Relaxed structures: Ta3Tl on amorphous Al2O3

The learned potential PET-MAD made the oxide and the electrode by melting and quenching. DFT then relaxed the atoms toward forces of 0.1 eV/Å.

A periodic stack of oxide and electrode (Al58O87Ta44Tl14), relaxed in r2SCAN:
203
Lattice="10.5 0 0 0 10.5 0 0 0 28.3592" pbc="T T T"
O 9.039 2.317 0.125
O 4.549 10.161 0.241
Al 1.691 2.99 0.261
O 0.942 6.577 0.318
O 6.608 6.607 0.421
O 9.172 5.706 0.536
O 9.022 8.265 0.466
Al 8.555 10.057 0.505
O 3.459 2.439 0.593
Al 4.836 1.264 0.69
O 0.313 3.859 1.065
Al 5.283 5.691 1.117
O 1.099 1.327 1.188
Al 7.618 7.669 1.349
O 2.15 8.987 1.296
O 3.669 6.283 1.439
O 7.094 9.294 1.543
Al 0.121 5.532 1.689
Al 9.33 2.263 1.9
O 8.736 0.559 1.99
O 5.956 1.334 2.058
O 8.008 3.357 2.469
O 5.952 4.914 2.501
Al 7.045 0.003 2.808
Al 1.097 1.032 2.943
O 1.301 6.14 2.898
O 7.553 6.931 2.947
Al 2.231 9.293 2.94
Al 2.991 6.409 3.049
Al 7.846 5.075 3.087
Al 6.596 2.529 3.211
O 10.487 2.332 3.337
O 9.591 5.403 3.284
O 2.765 0.455 3.429
O 0.561 9.86 3.462
O 3.002 8 3.848
O 3.525 5.084 4.046
O 6.2 9.344 4.09
O 7.365 1.208 4.152
O 5.259 3.044 4.22
Al 5.342 4.846 4.199
Al 6.765 7.656 4.346
Al 0.311 6.054 4.402
O 7.201 4.627 4.687
O 5.458 6.556 4.83
Al 0.261 2.945 5.021
Al 0.267 9.38 5.149
Al 2.744 0.707 5.235
O 0.621 7.607 5.218
O 0.999 4.622 5.276
O 1.605 1.948 5.367
Al 2.651 8.086 5.642
Al 2.786 4.795 5.675
O 7.78 7.741 5.75
Al 5.495 9.939 5.67
O 4.433 0.884 5.76
Al 8.004 1.237 5.808
O 9.188 2.678 5.786
O 1.931 9.711 5.809
Al 5.095 2.567 5.928
O 9.387 10.195 5.878
Al 7.92 3.933 6.176
O 4.396 8.639 6.185
O 3.068 6.475 6.326
O 3.988 3.805 6.405
O 6.787 2.562 6.483
Al 4.835 6.921 6.495
O 6.968 10.374 6.552
Al 8.24 9.142 6.764
O 8.5 5.221 7.102
Al 7.707 6.714 7.415
O 5.986 6.549 7.658
O 8.413 8.159 8.15
Tl 6.646 9.753 9.93
Tl 0.311 10.328 9.892
Tl 8.363 1.768 10.424
Tl 0.513 3.505 10.386
Tl 8.132 5.512 10.55
Tl 4.399 7.225 10.489
Tl 3.29 10.195 10.838
Tl 5.252 2.324 11.092
Tl 0.51 7.109 11.306
Ta 2.86 4.839 11.572
Ta 6.401 8.141 12.461
Ta 9.287 9.238 12.538
Ta 5.43 5.193 12.646
Ta 2.555 2.365 12.802
Ta 7.877 3.519 12.899
Ta 7.358 0.56 13.182
Ta 10.017 1.829 13.159
Ta 2.883 7.078 13.163
Ta 1.397 10.249 13.161
Ta 0.852 4.759 13.289
Ta 8.227 6.379 13.441
Ta 4.645 9.893 13.533
Ta 5.425 2.281 14.016
Ta 0.145 7.613 14.263
Ta 3.58 4.274 14.693
Ta 7.511 8.87 14.826
Ta 4.893 7.241 14.928
Ta 6.51 4.827 15.141
Ta 9.393 4.422 15.191
Ta 2.505 9.018 15.334
Ta 10.179 10.344 15.267
Ta 3.236 1.228 15.361
Ta 1.003 2.743 15.39
Ta 7.831 1.942 15.594
Ta 1.885 6.093 15.898
Ta 5.622 10.371 16.168
Ta 8.95 6.943 16.316
Ta 5.296 2.78 16.738
Ta 4.549 5.505 17.238
Ta 6.493 7.481 17.203
Ta 0.724 8.219 17.444
Ta 8.553 9.833 17.381
Ta 1.416 0.433 17.459
Ta 2.636 3.522 17.544
Ta 9.721 2.17 17.566
Ta 3.626 8.238 17.643
Ta 7.479 4.534 17.766
Ta 10.416 5.024 17.881
Tl 4.032 0.89 18.584
Ta 7.129 1.477 18.569
Ta 2.263 6.141 18.795
Ta 9.162 7.142 19.058
Tl 6.174 9.313 19.359
Ta 5.152 3.615 19.503
Ta 8.736 3.549 19.821
Tl 9.622 0.38 19.973
Tl 1.135 3.116 20.098
Tl 2.03 9.515 20.326
Al 6.941 5.667 20.457
O 5.177 5.261 20.804
O 2.318 6.342 20.817
O 9.886 7.373 21.059
O 5.389 2.622 21.155
O 8.168 4.559 21.516
O 7.11 7.101 21.511
Al 3.841 5.945 21.669
Al 6.915 0.28 21.816
Al 0.891 6.778 21.794
Al 8.603 7.844 22.193
Al 9.678 4.066 22.345
O 7.78 9.357 22.367
Al 6.008 8.233 22.514
O 4.399 7.37 22.56
O 0.384 5.3 22.73
O 5.388 9.963 22.693
Al 5.899 2.917 22.779
O 7.248 1.677 22.991
O 3.076 5.287 23.137
O 1.532 7.699 23.159
O 6.067 4.381 23.652
O 9.28 7.414 23.777
O 4.72 1.992 23.857
O 9.455 3.329 23.901
Al 3.136 7.057 23.937
Al 4.488 0.077 24.039
Al 1.586 4.943 23.991
O 6.639 7.501 24.017
Al 8.343 2.089 24.344
O 2.785 0.645 24.483
O 1.592 3.267 24.548
Al 6.016 5.881 24.465
Al 3.09 2.386 24.604
Al 0.341 7.497 24.679
O 3.527 8.738 24.914
O 1.648 6.311 25.12
O 4.436 6.341 25.137
O 0.536 9.268 25.149
Al 8.092 7.525 25.17
O 9.681 1.264 25.274
Al 2.169 9.798 25.409
O 5.415 0.252 25.565
O 8.091 9.327 25.587
O 7.228 2.296 25.704
Al 0.185 2.804 25.657
Al 5.495 2.018 25.757
O 7.214 6.02 25.83
Al 9.636 10.102 25.9
O 3.991 2.961 25.986
O 9.683 7.279 26.209
Al 4.464 7.74 26.15
O 10.115 4.16 26.525
Al 6.614 9.826 26.504
O 5.926 8.302 26.755
O 1.189 2.09 27.086
O 2.21 10.076 27.142
Al 6.775 5.472 27.398
O 3.336 7.587 27.495
Al 7.472 2.219 27.563
O 9.98 10.257 27.64
O 7.421 0.36 27.686
O 5.615 2.221 27.686
Al 4.096 3.527 27.652
O 7.584 4.018 27.736
O 2.554 4.47 27.916
O 5.106 4.949 27.874
Al 9.926 7.054 27.911
Al 0.975 0.558 27.962
Al 9.361 4.064 28.057
Al 2.584 6.186 28.28
Al 3.2 9.182 28.337

A periodic stack of oxide and electrode (Al58O87Ta44Tl14), relaxed in r2SCAN:
203
Lattice="10.5 0 0 0 10.5 0 0 0 27.5835" pbc="T T T"
O 2.655 1.651 0.28
O 7.423 2.405 0.299
O 7.104 7.452 0.573
O 2.464 9.664 0.74
Al 8.565 1.137 0.813
Al 2.413 7.847 0.791
O 4.362 7.903 1.028
Al 0.58 9.862 0.972
O 5.388 3.56 1.122
O 0.557 3.073 1.248
Al 7.223 4.079 1.182
Al 1.66 4.562 1.338
O 2.485 6.248 1.59
Al 2.704 0.674 1.712
O 0.743 8.158 1.696
O 0.129 5.266 2.088
O 6.89 5.487 2.348
Al 7.438 7.144 2.338
O 1.12 0.424 2.403
O 8.942 0.575 2.371
Al 4.4 3.237 2.545
O 8.247 3.535 2.505
Al 9.983 3.659 2.525
O 2.88 4.124 2.726
Al 4.709 8.13 2.734
O 3.941 1.47 2.819
Al 0.203 6.885 2.778
O 6.414 8.39 3.118
Al 2.883 5.832 3.246
O 8.991 7.227 3.191
Al 10.259 0.821 3.482
O 4.34 6.679 3.691
O 3.856 9.378 3.675
O 10.31 2.596 3.919
O 5.371 3.713 3.939
Al 7.306 4.464 3.927
O 1.453 6.469 4.043
Al 4.424 0.495 4.214
O 6.152 0.343 4.661
O 9.162 4.984 4.662
Al 6.627 9.116 4.789
O 10.269 10.295 4.829
O 6.96 6.068 4.898
Al 8.682 6.739 4.997
O 7.653 3.052 5.09
Al 9.41 3.339 5.282
Al 5.302 6.52 5.268
Al 4.491 3.728 5.514
O 8.074 8.512 5.464
Al 3.569 8.914 5.53
O 5.262 8.281 5.646
O 2.9 2.926 5.714
O 3.604 0.188 5.814
Al 6.813 1.676 5.779
Al 1.278 6.606 5.847
O 10.173 7.388 5.827
Al 9.697 9.145 5.934
O 4.448 5.314 6.09
O 2.436 7.866 6.169
O 5.217 2.28 6.306
O 1.253 5.032 6.568
O 10.293 2.627 6.657
Al 3.587 1.652 6.85
Al 1.47 3.347 6.793
O 7.919 1.044 6.873
O 9.991 9.951 7.481
Al 9.468 1.228 7.615
O 2.241 2.103 7.931
Tl 7.176 4.765 8.734
Tl 9.947 5.989 8.886
Tl 5.135 6.979 9.305
Tl 1.991 8.229 9.303
Tl 5.446 2.286 9.443
Ta 10.029 9.746 9.491
Ta 2.301 2.035 9.999
Tl 7.836 8.065 10.01
Ta 10.096 1.633 10.44
Tl 2.978 4.845 10.41
Tl 4.664 10.007 10.571
Ta 7.561 0.4 10.789
Ta 0.095 4.124 11.223
Ta 7.737 3.153 11.521
Ta 0.193 7.059 11.612
Ta 3.284 7.589 11.743
Ta 1.488 10.255 11.677
Ta 8.027 5.942 12.029
Tl 4.692 2.286 12.435
Ta 5.293 5.333 12.404
Ta 9.311 9.461 12.376
Ta 6.199 8.2 12.636
Ta 1.899 2.534 12.853
Ta 9.608 1.748 13.111
Ta 1.915 5.473 13.206
Ta 6.882 0.621 13.548
Ta 3.767 9.923 13.464
Ta 9.715 4.525 13.751
Ta 1.335 8.305 13.885
Ta 6.894 3.452 14.049
Ta 3.98 7.136 14.283
Ta 9.281 7.217 14.353
Ta 1.181 0.443 14.713
Ta 3.984 4.37 14.755
Ta 6.682 6.095 14.793
Ta 8.936 9.915 15.129
Ta 5.94 8.936 15.264
Ta 4 1.569 15.449
Ta 1.234 3.152 15.513
Ta 8.89 2.388 15.711
Ta 1.689 6.123 15.926
Ta 3.1 9.192 16.133
Ta 9.29 5.176 16.422
Ta 6.748 0.814 16.487
Ta 5.964 3.72 16.637
Ta 0.419 8.63 16.747
Ta 4.668 6.514 16.829
Ta 8.158 7.852 16.864
Ta 10.057 0.764 17.356
Ta 3.209 3.857 17.375
Ta 2.156 1.071 17.574
Tl 5.406 9.207 18.188
Ta 4.805 1.766 18.291
Ta 0.403 3.263 18.368
Tl 7.959 2.862 18.523
Tl 6.89 5.752 18.572
Tl 2.562 7.299 18.647
Tl 10.218 6.478 18.951
Al 3.579 0.32 20.391
O 5.079 1.769 20.372
O 0.22 3.111 20.477
O 8.065 8.396 20.532
O 7.86 0.704 20.655
O 2.437 9.558 20.691
Al 9.243 1.983 20.836
O 10.286 0.511 20.941
O 5.078 4.33 21.005
O 2.747 1.773 21.22
Al 8.906 9.772 21.181
Al 6.253 0.791 21.298
Al 4.124 2.971 21.424
O 5.014 9.998 21.351
Al 7.689 7.111 21.58
Al 1.03 9.925 21.552
Al 1.512 2.956 21.655
O 5.839 7.134 21.699
O 10.358 8.675 21.916
O 2.644 4.254 21.991
O 7.619 5.285 21.956
Al 5.82 5.399 22.033
Al 4.952 8.534 22.295
O 8.797 2.566 22.577
O 6.476 1.471 22.884
O 8.537 10.057 22.934
Al 8.519 4.262 23.106
O 8.269 7.416 23.233
O 4.33 2.848 23.266
O 1.408 10.394 23.295
O 0.976 2.69 23.352
O 3.544 8.469 23.417
Al 3.571 4.418 23.475
Al 9.568 8.629 23.519
Al 8.108 1.093 23.711
O 5.098 5.349 23.71
O 5.919 8.904 23.761
O 9.934 4.886 23.994
Al 2.047 8.998 24.164
Al 0.782 1.209 24.28
Al 5.474 1.933 24.31
Al 0.846 4.018 24.518
O 0.579 8.079 24.465
Al 7.24 8.061 24.509
O 7.623 4.333 24.683
O 9.65 0.847 24.846
O 2.421 4.869 24.757
Al 4.499 9.364 24.792
O 4.39 0.649 24.874
O 6.964 1.084 25.193
Al 5.982 5.031 25.277
O 8.618 8.865 25.251
O 6.844 6.715 25.635
O 1.763 1.56 25.675
O 5.415 3.321 25.729
O 2.873 9.474 25.659
Al 9.1 4.602 25.759
O 10.497 3.513 26.035
Al 0.391 7.576 26.148
O 5.572 8.952 26.246
O 9.644 6.341 26.327
Al 9.354 10.22 26.255
Al 3.23 0.693 26.362
Al 2.914 5.515 26.4
Al 6.403 0.03 26.512
O 4.649 5.983 26.477
O 1.981 7.031 26.756
Al 8.039 6.608 26.957
O 0.014 9.054 27.001
Al 1.066 2.432 27.212
Al 5.442 7.463 27.241
O 5.063 0.907 27.296
Al 5.717 2.531 27.295
O 2.248 4.216 27.32
O 7.889 4.875 27.275
O 7.914 10.326 27.367
O 10.224 0.909 27.568

A periodic stack of oxide and electrode (Al58O87Ta44Tl14), relaxed in r2SCAN:
203
Lattice="10.5 0 0 0 10.5 0 0 0 28.5235" pbc="T T T"
O 8.689 8.246 0.136
O 0.918 0.621 0.359
O 6.417 10.463 0.384
O 6.084 7.313 0.5
O 8.587 1.827 0.564
Al 6.793 5.738 0.608
Al 6.996 8.776 0.691
Al 9.769 6.998 0.794
Al 10.108 1.347 1.257
Al 3.763 5.907 1.319
Al 2.423 1.273 1.359
O 5.31 4.874 1.369
O 8.349 6.12 1.595
Al 2.274 8.578 1.558
Al 7.417 0.802 1.783
O 0.77 7.493 1.77
O 3.42 2.614 2.059
O 6.306 2.062 2.238
Al 5.099 3.265 2.338
O 2.486 5.075 2.343
O 3.546 7.49 2.272
O 2.594 10.202 2.298
O 0.909 1.961 2.425
O 7.272 9.443 2.372
O 9.183 0.681 2.646
Al 1.35 6.249 3.024
Al 8.562 5.823 3.28
O 10.306 5.484 3.351
Al 2.706 3.46 3.487
Al 10.454 1.158 3.765
O 4.447 4.009 3.862
Al 2.64 0.075 4.042
O 8.123 4.279 3.982
Al 7.162 8.752 3.962
Al 3.888 7.601 4.11
O 8.36 7.341 4.19
O 5.751 7.722 4.256
O 2.01 7.184 4.363
O 2.988 1.746 4.478
O 0.92 10.367 4.544
Al 10.201 4.214 4.612
O 1.532 4.163 4.721
O 3.648 9.312 4.715
O 10.053 2.444 4.83
O 7.184 10.018 5.265
Al 4.664 4.627 5.483
O 4.154 6.349 5.473
O 5.702 2.216 5.656
Al 7.728 4.154 5.719
O 9.25 5.229 5.937
Al 8.923 7 5.895
Al 4.008 1.949 5.968
O 6.293 5.165 6.004
Al 5.799 6.987 5.955
O 10.372 7.955 6.036
Al 1.548 7.208 6.097
Al 6.997 1.206 6.196
Al 0.516 9.639 6.176
O 8.17 2.577 6.492
O 3.554 3.63 6.458
Al 3.71 9.441 6.539
Al 9.938 2.07 6.631
Al 1.84 4.152 6.555
O 7.437 7.6 6.639
O 10.062 0.366 6.848
O 2.055 8.812 6.759
O 3.677 0.584 6.939
O 5.151 8.476 6.895
Al 6.777 9.249 6.923
O 1.691 5.806 7.035
O 0.645 3.121 7.209
O 6.892 0.276 7.67
Tl 6.568 2.357 9.416
Tl 8.154 5.063 9.612
Tl 9.469 7.7 9.627
Tl 1.848 6.152 9.727
Tl 4.076 3.934 9.983
Ta 1.812 10.15 10.434
Tl 9.752 2.234 10.682
Ta 4.236 0.79 11.036
Tl 6.616 8.849 11.049
Ta 9.687 9.918 11.585
Ta 2.01 2.688 11.663
Ta 3.763 8.595 11.773
Ta 1.003 7.776 11.916
Ta 7.185 1.236 12.009
Tl 5.698 5.846 11.956
Ta 0.016 4.702 12.178
Ta 7.662 3.752 12.515
Ta 2.765 5.559 12.617
Ta 8.66 6.763 12.806
Ta 1.978 0.301 13.006
Ta 4.507 2.917 13.017
Ta 9.789 1.536 13.686
Ta 7.713 9.689 13.692
Ta 4.864 10.496 13.664
Ta 10.381 9.035 14.116
Ta 5.388 7.707 14.271
Ta 2.6 8.229 14.303
Ta 1.541 3.24 14.414
Ta 0.594 6.243 14.498
Ta 9.079 4.383 14.73
Ta 7.181 1.945 14.817
Ta 6.293 4.806 14.984
Ta 3.541 5.156 15.184
Ta 8.226 7.505 15.42
Ta 4.377 2.098 15.582
Ta 1.292 0.451 15.786
Ta 9.057 10.353 16.124
Ta 6.385 9.749 16.161
Ta 3.804 9.754 16.319
Ta 9.885 2.537 16.634
Ta 0.334 8.175 16.786
Ta 1.226 5.083 16.928
Ta 5.803 6.875 16.866
Ta 2.982 7.291 16.966
Ta 2.213 2.484 17.185
Ta 7.189 3.349 17.279
Ta 9.014 5.618 17.265
Ta 4.517 4.271 17.446
Ta 8.196 8.447 18.151
Ta 7.71 0.601 18.445
Ta 10.409 0.617 18.53
Tl 4.93 1.471 18.528
Ta 5.328 9.017 18.623
Tl 2.316 9.721 18.853
Tl 0.278 3.629 19.303
Tl 6.91 5.695 19.282
Tl 3.55 6.329 19.454
Tl 0.126 6.813 19.57
O 9.004 0.961 20.16
Al 8.504 9.556 20.941
Al 8.293 1.823 21.572
O 10.196 9.263 21.568
O 7.035 3.051 21.766
O 6.785 5.644 21.776
O 3.406 6.394 21.778
O 4.962 1.008 21.927
O 2.812 9.678 21.913
O 1.458 1.361 22.015
O 3.786 3.295 22.039
O 5.403 8.553 21.975
O 7.596 0.229 22.063
Al 9.85 7.431 22.146
O 8.147 8.079 22.059
Al 1.076 10.077 22.176
Al 3.227 1.041 22.281
Al 5.415 2.713 22.33
Al 3.645 8.103 22.261
O 9.428 2.903 22.366
Al 6.633 7.252 22.39
Al 5.981 10.185 22.538
Al 7.98 4.526 22.594
Al 3.12 4.838 22.612
O 9.406 5.682 22.639
Al 0.619 2.76 22.798
O 1.387 4.404 22.957
O 0.546 7.267 23.617
Al 0.231 5.524 23.802
O 0.99 9.835 23.913
O 3.322 7.839 23.97
O 3.228 1.022 24.074
O 5.563 2.649 24.105
O 6.189 7.157 24.138
O 3.916 5.125 24.181
O 5.68 10.249 24.246
O 7.618 4.626 24.313
O 0.686 2.197 24.477
Al 1.667 8.257 24.691
Al 1.703 0.619 24.896
Al 4.522 6.733 24.881
Al 4.767 1.255 24.98
Al 4.951 3.991 25.147
Al 7.101 6.003 25.198
O 0.058 4.883 25.448
Al 5.735 9.325 25.796
O 5.576 5.448 25.942
O 4.034 2.739 25.991
Al 0.414 3.119 25.981
O 2.265 9.481 25.976
O 1.956 6.939 26.074
O 8.483 6.649 26.164
O 4.606 7.979 26.233
O 4.947 0.27 26.48
O 7.275 9.084 26.453
O 1.499 1.324 26.553
Al 8.775 8.394 26.838
O 10.281 9.234 26.766
O 9.396 3.263 26.885
Al 9.255 5.146 26.853
O 1.748 3.841 27.123
Al 3.042 8.014 27.055
Al 2.818 2.402 27.151
Al 1.623 5.654 27.285
Al 1.183 10.072 27.388
O 6.34 2.422 27.547
Al 7.925 2.943 27.866
Al 5.377 1.067 27.979
O 7.771 4.755 27.994
O 10.459 5.934 28.023
O 3 6.297 28.275
O 3.571 1.433 28.425
O 2.332 8.948 28.387

A periodic stack of oxide and electrode (Al58O87Ta44Tl14), relaxed in r2SCAN:
203
Lattice="10.5 0 0 0 10.5 0 0 0 27.4513" pbc="T T T"
O 8.213 0.246 0.17
Al 4.84 5.115 0.391
O 5.341 3.341 0.644
Al 7.562 7.017 0.576
O 8.147 2.664 0.672
O 5.811 6.505 0.706
O 3.184 5.381 0.994
O 4.551 0.704 1.066
O 3.658 8.512 1.09
O 0.577 6.476 1.225
Al 2.031 7.635 1.234
Al 2.882 10.203 1.225
Al 0.73 2.179 1.304
O 1.45 3.733 1.431
O 6.864 8.538 1.554
Al 6.827 3.143 1.709
Al 8.461 0.891 1.762
O 2.168 1.253 1.902
Al 5.196 7.98 1.917
O 1.385 9.233 1.962
O 8.343 6.733 2.225
O 9.938 1.756 2.432
Al 2.07 5.116 2.438
O 6.914 1.462 2.534
O 9.054 9.842 2.527
Al 10.009 6.314 2.632
Al 5.357 0.652 2.655
O 6.651 4.462 2.758
O 2.448 6.872 2.89
Al 8.064 8.423 2.856
O 5.135 9.493 3.138
Al 2.816 2.312 3.196
Al 0.144 9.322 3.263
O 3.155 4.045 3.461
O 0.485 5.126 3.521
O 5.086 6.946 3.45
O 4.35 1.631 3.729
O 9.887 7.755 3.752
Al 6.338 5.707 3.909
Al 10.336 1.595 4.12
O 1.532 1.982 4.343
Al 3.285 7.303 4.417
O 7.429 8.414 4.536
O 10.457 10.415 4.656
Al 5.779 9.098 4.769
O 9.048 2.223 5.122
Al 3.792 4.448 5.101
O 7.714 5.877 5.105
O 1.922 8.409 5.115
Al 0.958 5.166 5.23
O 6.04 0.284 5.313
O 5.414 5.008 5.292
Al 8.831 7.293 5.345
O 2.677 5.801 5.351
Al 4.745 1.605 5.542
O 4.335 8.421 5.575
Al 7.471 1.356 5.727
O 6.318 2.666 5.828
O 3.567 2.968 5.987
O 10.437 6.364 5.956
O 3.236 0.581 6.148
Al 2.011 2.042 6.096
O 0.883 3.644 6.083
Al 6.861 4.393 6.237
Al 2.965 9.354 6.32
Al 0.769 7.852 6.389
O 9.666 8.603 6.376
Al 9.873 10.361 6.421
Al 9.847 2.905 6.679
O 8.348 0.475 6.881
O 0.514 1.27 6.902
O 8.502 4.101 6.914
O 1.702 8.823 7.568
Tl 7.758 8.091 8.63
Tl 1.138 4.923 8.833
Ta 8.708 3.866 8.917
Tl 5.846 3.158 9.012
Ta 0.108 1.627 9.128
Tl 5.429 6.126 9.128
Tl 5.627 10.483 9.356
Ta 0.965 9.239 9.612
Ta 3.764 8.3 10.175
Ta 8.705 10.443 10.173
Ta 2.809 0.799 10.28
Ta 9.238 6.066 10.47
Ta 3.698 4.2 10.993
Ta 0.968 3.394 11.22
Ta 1.58 6.561 11.18
Ta 8.873 2.754 11.42
Ta 6.799 4.887 11.608
Ta 5.93 2.08 11.705
Ta 0.39 0.665 11.836
Tl 7.003 7.943 11.768
Ta 9.93 8.421 12.057
Ta 2.337 9.253 12.203
Ta 4.985 10.014 12.348
Ta 4.233 6.718 12.541
Ta 3.055 1.925 12.74
Ta 8.104 0.595 12.907
Ta 9.768 5.223 13.001
Ta 2.172 4.697 13.34
Ta 4.867 4.004 13.54
Ta 7.596 3.289 13.826
Ta 1.618 7.375 14.037
Ta 0.113 2.511 14.099
Ta 6.583 6.133 14.27
Ta 5.465 1.222 14.521
Ta 10.261 9.918 14.469
Ta 7.277 9.191 14.616
Ta 2.437 0.123 14.754
Ta 4.515 8.678 14.758
Tl 9.324 7.262 14.94
Ta 3.797 5.936 15.355
Ta 2.871 3.018 15.483
Ta 0.85 5.335 15.736
Ta 8.384 1.357 15.802
Ta 8.436 4.662 15.958
Ta 5.726 3.593 16.154
Ta 0.574 0.719 16.619
Ta 1.22 8.305 16.649
Ta 6.856 7.514 16.68
Ta 6.264 10.285 16.896
Ta 9.119 9.224 17.224
Tl 3.692 0.926 17.359
Tl 10.399 3.272 17.582
Tl 4.005 8.266 17.684
Ta 9.504 6.522 17.809
Tl 7.224 2.295 18.312
Tl 2.683 5.051 18.273
Tl 5.834 5.467 18.36
Tl 6.9 9.33 19.49
O 9.537 6.283 19.784
Al 9.883 8.143 20.112
O 0 0.707 20.335
O 2.94 0.542 20.595
O 7.818 2.012 20.846
O 1.079 8.493 20.776
Al 1.365 10.298 20.821
Al 9.209 5.086 21.046
Al 9.515 1.83 21.157
O 10.165 3.55 21.183
O 7.443 4.699 21.189
O 4.994 3.077 21.298
Al 3.607 1.904 21.386
O 8.775 8.538 21.393
Al 6.739 3.117 21.632
O 0.821 5.938 21.724
O 6.168 7.485 21.724
O 2.612 3.348 21.786
Al 1.128 4.212 21.98
Al 1.976 7.325 21.955
O 3.385 6.001 22.137
O 3.47 8.446 22.204
Al 4.114 4.372 22.299
Al 7.403 8.659 22.428
Al 7.176 6.085 22.485
O 8.955 5.851 22.639
Al 4.662 7.148 22.672
O 1.492 10.483 22.65
O 9.458 1.275 22.947
Al 3.192 10.01 22.931
O 4.083 1.052 22.953
O 5.662 5.267 22.959
O 6.921 10.173 23.02
O 6.661 2.404 23.371
Al 10.482 6.169 23.515
Al 7.789 1.018 23.583
O 0.659 4.458 23.658
O 1.177 7.55 23.692
Al 0.389 0.675 23.804
O 7.427 7.507 23.794
O 4.245 3.675 24.004
Al 5.003 2.099 24.053
O 4.829 7.009 24.517
O 3.151 9.428 24.626
O 1.025 2.049 24.774
Al 5.042 5.177 24.783
Al 0.312 3.652 25.134
Al 1.562 8.575 25.135
O 9.785 6.117 25.174
Al 6.442 7.518 25.246
O 0.633 10.126 25.226
O 8.07 0.75 25.323
O 6.712 5.515 25.526
O 9.084 3.425 25.629
O 4.846 1.318 25.686
Al 8.415 5.126 25.818
Al 4.222 10.078 25.848
O 5.778 9.29 25.867
Al 1.483 1.06 26.214
O 4.094 4.824 26.276
O 1.009 4.699 26.405
Al 7.452 9.81 26.377
O 7.723 8.033 26.501
Al 8.778 1.841 26.669
O 1.376 7.639 26.666
Al 0.113 6.263 26.846
O 2.723 2.491 26.907
O 2.73 10.423 26.892
O 0.092 1.611 27.217
Al 2.47 4.237 27.219
Al 4.389 2.025 27.295
O 8.823 5.811 27.394
